Relaxed surfaces of ScZr3N2CO (P4/mmm)

Miller indices refer to the conventional cell with roughly a = 4.6 Å, c = 4.6 Å. A slab's termination, or an adsorbate's site, needn't be the most stable one. Unless it was free, the lattice is the bulk crystal's, which may come from another functional.

A (100) slab (2 C, 4 N, 2 O, 2 Sc and 6 Zr atoms), relaxed in RPBE with the first 8 atoms held:
16
Lattice="4.6255 0 0 0 4.6302 0 0 0 21.9383" pbc="T T F"
C 0 2.315 6.216
Sc 0 0 6.312
N 2.313 0 6.312
Zr 2.313 2.315 6.324
N 0 0 8.563
Zr 2.313 0 8.563
Zr 0 2.315 8.563
O 2.313 2.315 8.563
Sc 0 0 10.834
N 2.313 0 10.878
C 0 2.315 10.917
Zr 2.313 2.315 10.856
Zr 2.313 0 13.005
Zr 0 2.315 13.064
O 2.313 2.315 13.237
N 0 0 13.269

A (100) slab (2 C, 4 N, 2 O, 2 Sc and 6 Zr atoms), relaxed in RPBE with the first 8 atoms held:
16
Lattice="4.6255 0 0 0 4.6302 0 0 0 21.9383" pbc="T T F"
N 0 0 6.165
O 2.313 2.315 6.191
Zr 2.313 0 6.425
Zr 0 2.315 6.383
Sc 0 0 8.563
N 2.313 0 8.563
C 0 2.315 8.563
Zr 2.313 2.315 8.563
Zr 2.313 0 10.804
N 0 0 10.919
Zr 0 2.315 10.852
O 2.313 2.315 10.963
Sc 0 0 13.114
N 2.313 0 13.088
Zr 2.313 2.315 13.145
C 0 2.315 13.232

A (100) slab with H added as an adsorbate (4 C, 1 H, 8 N, 4 O, 4 Sc and 12 Zr atoms), relaxed in RPBE with the first 16 atoms held:
33
Lattice="4.6255 4.6302 0 -4.6255 4.6302 0 0 0 21.9383" pbc="T T F"
N 0 0 6.165
O -2.313 2.315 6.191
O 2.313 2.315 6.191
N 0 4.63 6.165
Zr 0 2.315 6.383
Zr -2.313 4.63 6.425
Zr 2.313 4.63 6.425
Zr 0 6.945 6.383
Sc 0 0 8.563
Zr -2.313 2.315 8.563
C 0 2.315 8.563
Zr 2.313 2.315 8.563
N -2.313 4.63 8.563
Sc 0 4.63 8.563
N 2.313 4.63 8.563
C 0 6.945 8.563
Zr 2.313 4.6 10.819
Zr -2.313 4.659 10.819
N 0 0 10.928
Zr 0.037 2.315 10.864
O 2.313 2.314 10.884
N 0 4.63 10.928
Zr -0.037 6.945 10.864
O -2.313 2.315 10.996
Sc 0 0 13.113
N -2.313 4.63 13.09
Sc 0 4.63 13.113
N 2.313 4.624 13.091
Zr -2.313 2.317 13.178
C -0.011 2.315 13.173
C 0.011 6.945 13.173
Zr 2.313 2.319 13.523
H 2.313 2.317 15.413

A (100) slab with H added as an adsorbate (4 C, 1 H, 8 N, 4 O, 4 Sc and 12 Zr atoms), relaxed in RPBE with the first 16 atoms held:
33
Lattice="4.6255 4.6302 0 -4.6255 4.6302 0 0 0 21.9383" pbc="T T F"
C 0 2.315 6.216
C 0 6.945 6.216
Sc 0 0 6.312
Zr -2.313 2.315 6.324
Zr 2.313 2.315 6.324
N -2.313 4.63 6.312
Sc 0 4.63 6.312
N 2.313 4.63 6.312
N 0 0 8.563
O -2.313 2.315 8.563
Zr 0 2.315 8.563
O 2.313 2.315 8.563
Zr -2.313 4.63 8.563
N 0 4.63 8.563
Zr 2.313 4.63 8.563
Zr 0 6.945 8.563
Zr -2.313 2.348 10.855
C -0.001 2.315 10.938
Sc -4.6 4.63 10.852
N -2.313 4.63 10.877
Sc -0.026 4.63 10.852
N 2.312 4.631 10.898
Zr -2.313 6.913 10.857
C 0 6.945 10.938
Zr 2.312 4.628 12.999
Zr -0.002 2.316 13.082
Zr 0.001 6.946 13.082
O 2.312 2.334 13.205
Zr -2.314 4.631 13.215
N 0.037 4.631 13.21
N 4.588 4.631 13.211
O 2.312 6.923 13.193
H -2.311 4.586 15.167

A (100) slab (4 C, 8 N, 4 O, 4 Sc and 12 Zr atoms), relaxed in RPBE with the first 16 atoms held:
32
Lattice="4.6255 4.6302 0 -4.6255 4.6302 0 0 0 21.9383" pbc="T T F"
N 0 0 6.165
O -2.313 2.315 6.191
O 2.313 2.315 6.191
N 0 4.63 6.165
Zr 0 2.315 6.383
Zr -2.313 4.63 6.425
Zr 2.313 4.63 6.425
Zr 0 6.945 6.383
Sc 0 0 8.563
Zr -2.313 2.315 8.563
C 0 2.315 8.563
Zr 2.313 2.315 8.563
N -2.313 4.63 8.563
Sc 0 4.63 8.563
N 2.313 4.63 8.563
C 0 6.945 8.563
Zr -2.313 4.629 10.802
Zr 2.313 4.631 10.801
N 0 0 10.927
Zr 0.002 2.315 10.851
N 0 4.63 10.927
Zr -0.002 6.945 10.851
O 2.313 2.316 10.97
O 2.313 6.944 10.971
Sc 0 0 13.11
Zr -2.313 2.317 13.146
Zr 2.313 2.316 13.147
N -2.313 4.63 13.089
Sc 0 4.63 13.11
N 2.313 4.631 13.09
C 0.001 2.315 13.231
C -0.001 6.945 13.231

A (100) slab with N added as an adsorbate (4 C, 9 N, 4 O, 4 Sc and 12 Zr atoms), relaxed in RPBE with the first 16 atoms held:
33
Lattice="4.6255 4.6302 0 -4.6255 4.6302 0 0 0 21.9383" pbc="T T F"
N 0 0 6.165
O -2.313 2.315 6.191
O 2.313 2.315 6.191
N 0 4.63 6.165
Zr 0 2.315 6.383
Zr -2.313 4.63 6.425
Zr 2.313 4.63 6.425
Zr 0 6.945 6.383
Sc 0 0 8.563
Zr -2.313 2.315 8.563
C 0 2.315 8.563
Zr 2.313 2.315 8.563
N -2.313 4.63 8.563
Sc 0 4.63 8.563
N 2.313 4.63 8.563
C 0 6.945 8.563
Zr -2.312 4.632 10.811
Zr 2.313 4.629 10.811
Zr 0.003 2.315 10.9
N -0.001 4.656 10.914
Zr -0.001 6.945 10.865
N -0.001 9.235 10.914
O -2.29 6.945 10.997
O 2.294 6.945 11.004
C 0.002 2.315 13.005
Sc -4.622 4.627 13.144
N -2.311 4.625 13.101
Sc 0.003 4.633 13.144
N 2.315 4.635 13.101
C 0.005 6.945 13.232
Zr 2.309 2.315 13.275
Zr 2.295 6.945 13.266
N 0.064 2.315 14.345
